Relaxed structures: Al0.3125Ga0.6875Sb/In0.125Ga0.875Sb on InAs(001)

Each layer is strained to the substrate's lattice, and an alloy is one quasirandom cell.

A superlattice of the two layers (Al9Ga35In4Sb48), relaxed in r2SCAN:
96
Lattice="8.6069 0 0 0 8.6069 0 0 0 37.1951" pbc="T T T"
Al 0.021 4.332 0.777
Ga 4.28 4.33 0.837
Al 0.024 8.578 0.773
Al 4.282 8.579 0.789
Sb 6.461 4.312 2.319
Sb 6.46 8.595 2.307
Sb 2.144 4.329 2.373
Sb 2.149 8.58 2.362
Ga 2.149 2.15 3.874
Al 6.456 2.147 3.859
Ga 2.151 6.457 3.92
Ga 6.457 6.455 3.863
Sb 0.003 2.151 5.411
Sb 4.298 2.151 5.408
Sb 4.318 6.456 5.415
Sb 8.592 6.456 5.417
Ga 4.305 -0.001 6.942
Ga 8.604 -0.001 6.943
Ga 4.305 4.304 6.942
Ga 8.604 4.304 6.942
Sb 6.455 0.002 8.474
Sb 2.15 4.311 8.469
Sb 6.455 4.301 8.477
Sb 2.151 8.6 8.467
Al 2.146 2.151 10.01
Ga 6.452 2.15 10.004
Ga 2.149 6.456 10.001
Ga 6.454 6.457 10.003
Sb 4.312 2.145 11.541
Sb -0.001 6.459 11.543
Sb 4.3 6.461 11.534
Sb 8.591 2.148 11.552
Ga 4.307 4.305 13.046
Al 4.309 -0.001 13.105
Al 8.596 4.305 13.093
Al 8.598 8.605 13.108
Sb 2.182 4.29 14.596
Sb 6.418 4.309 14.617
Sb 2.153 0.015 14.652
Sb 6.451 8.595 14.672
Ga 2.177 6.432 16.126
Ga 2.179 2.178 16.186
Al 6.429 2.171 16.191
Ga 6.426 6.428 16.19
Sb 0.027 6.37 17.629
Sb 0.011 2.249 17.679
Sb 4.269 6.453 17.727
Sb 4.292 2.153 17.778
Ga 0.032 4.333 19.279
Ga 4.277 4.325 19.291
In 0.028 8.591 19.274
Ga 4.264 8.585 19.29
Sb 6.461 4.395 20.768
Sb 6.366 8.51 20.846
Sb 2.152 4.311 20.873
Sb 2.23 0 20.955
Ga 2.173 2.175 22.447
In 6.45 2.17 22.418
Ga 6.439 6.432 22.434
Ga 2.167 6.438 22.45
Sb 0.085 2.152 24.045
Sb 4.307 6.439 23.994
Sb 8.603 6.455 23.97
Sb 4.232 2.161 24.065
Ga 0.012 4.319 25.542
Ga 4.295 4.316 25.544
Ga 0.012 8.591 25.544
Ga 4.293 8.589 25.546
Sb 6.455 0 27.074
Sb 2.166 4.317 27.07
Sb 6.444 4.304 27.054
Sb 2.153 8.594 27.092
Ga 2.17 2.167 28.601
Ga 6.437 2.166 28.602
Ga 2.171 6.442 28.601
Ga 6.436 6.442 28.601
Sb 0.001 2.232 30.099
Sb 0.012 6.379 30.079
Sb 4.303 2.15 30.175
Sb 4.29 6.457 30.157
Ga 0.021 4.319 31.695
Ga 4.292 4.315 31.7
In 0.022 8.597 31.728
Ga 4.284 8.595 31.711
Sb 6.46 4.381 33.196
Sb 2.157 4.301 33.271
Sb 6.359 8.52 33.299
Sb 2.249 0.006 33.377
Ga 2.178 6.427 34.85
Ga 2.183 2.182 34.868
In 6.441 2.179 34.877
Ga 6.431 6.421 34.856
Sb 4.299 6.419 36.424
Sb 0.005 6.451 36.367
Sb 0.101 2.154 36.473
Sb 4.218 2.183 36.526
